Relaxed surfaces of Cu16Mg8RuSi7Se24S8 (Cm)

Miller indices refer to the conventional cell with roughly a = 15.8 Å, b = 15.9 Å, c = 10.7 Å, beta = 89.5°. A slab's termination, or an adsorbate's site, needn't be the most stable one. Unless it was free, the lattice is the bulk crystal's, which may come from another functional.

A (001) slab (32 Cu, 16 Mg, 2 Ru, 16 S, 48 Se and 14 Si atoms), relaxed in r2SCAN with the first 48 atoms held:
128
Lattice="15.8717 0 0 0 15.8535 0 0 0 25.1811" pbc="T T F"
S 0 0.178 11.317
S 3.981 4.138 11.313
S 11.891 4.138 11.313
S 7.936 8.104 11.317
S 3.955 12.065 11.313
S 11.917 12.065 11.313
S 7.936 0.083 11.401
Se 0 3.733 11.384
Se 7.936 3.789 11.432
Se 3.958 7.707 11.381
Se 11.914 7.707 11.381
S 0 8.01 11.401
Se 0 11.716 11.432
Se 7.936 11.66 11.384
Se 3.978 15.634 11.381
Se 11.894 15.634 11.381
Cu 1.882 0.008 12.58
Cu 13.99 0.008 12.58
Cu 2.104 3.95 12.578
Cu 5.874 4 12.604
Cu 9.998 4 12.604
Cu 13.768 3.95 12.578
Cu 1.853 7.882 12.62
Cu 6.054 7.934 12.58
Cu 9.818 7.934 12.58
Cu 14.019 7.882 12.62
Cu 2.062 11.926 12.604
Cu 5.832 11.877 12.578
Cu 10.039 11.877 12.578
Cu 13.81 11.926 12.604
Cu 6.083 15.808 12.62
Cu 9.788 15.808 12.62
Se 2.142 1.974 13.971
Se 5.789 1.974 13.965
Se 10.083 1.974 13.965
Se 13.73 1.974 13.971
Se 1.831 5.907 13.992
Se 14.041 5.907 13.992
Se 6.108 5.96 13.985
Se 9.764 5.96 13.985
Se 2.147 9.901 13.965
Se 5.794 9.9 13.971
Se 10.077 9.9 13.971
Se 13.725 9.901 13.965
Se 6.105 13.834 13.992
Se 9.767 13.834 13.992
Se 1.828 13.886 13.985
Se 14.044 13.886 13.985
Se 2.027 9.784 8.294
Se 13.845 9.784 8.294
Se 1.87 1.552 8.386
Se 14.002 1.552 8.386
Cu 5.982 7.828 8.389
Cu 9.89 7.828 8.389
Se 2.279 5.602 8.514
Se 13.592 5.602 8.514
Cu 1.225 7.631 8.542
Cu 14.646 7.631 8.542
Se 6.169 10.053 8.532
Se 9.703 10.053 8.532
Se 6.17 1.863 8.566
Se 9.702 1.863 8.566
Se 5.818 5.602 8.562
Se 10.054 5.602 8.562
Se 2.16 13.786 8.619
Se 5.755 13.842 8.555
Se 10.116 13.842 8.555
Se 13.712 13.786 8.619
Cu 1.303 11.735 9.304
Cu 14.568 11.735 9.304
Cu 1.31 3.592 9.356
Cu 14.562 3.592 9.356
Si 0 1.576 9.689
Ru 0 9.515 9.715
Mg 4.01 1.917 9.946
Mg 11.862 1.917 9.946
Si 4.046 13.787 9.945
Si 11.826 13.787 9.945
Mg 7.936 13.879 9.912
Ru 7.936 1.852 10.027
Si 4.056 5.86 10.002
Si 11.816 5.86 10.002
Mg 7.936 5.992 10.023
Si 7.936 9.863 9.991
Mg 4.033 9.969 9.988
Mg 11.838 9.969 9.988
Mg 0 13.994 10.071
Mg 0 5.968 10.157
Mg 7.936 3.503 14.238
Mg 7.936 9.763 15.345
Si 3.906 2.034 15.395
Si 11.966 2.034 15.395
Mg 0 2.212 15.434
Si 7.936 6.218 15.438
Si 3.949 9.782 15.417
Si 11.923 9.782 15.417
Si 0 13.628 15.365
Si 7.936 13.794 15.378
Si 0 5.925 15.505
Mg 3.882 6.139 15.512
Mg 11.99 6.139 15.512
Mg 0 9.853 15.501
Mg 3.944 13.818 15.45
Mg 11.927 13.818 15.45
Cu 6.683 1.02 15.896
Cu 9.189 1.02 15.896
S 4.226 0.265 16.614
S 11.646 0.265 16.614
S 7.936 4.31 16.588
S 7.936 11.965 16.597
S 0 4.212 16.707
S 4.027 8.194 16.729
S 11.845 8.194 16.729
S 0 12.061 16.672
Se 0 15.637 16.723
Cu 5.94 3.632 16.825
Cu 9.932 3.632 16.825
Se 0 7.683 16.837
Se 3.679 11.641 16.846
Se 12.192 11.641 16.846
Se 3.699 3.765 16.862
Se 12.173 3.765 16.862
Se 7.936 7.794 16.928
Cu 2.175 0.105 17.138
Cu 13.697 0.105 17.138
Cu 5.884 11.785 17.076
Cu 9.988 11.785 17.076
Se 7.936 15.347 17.091
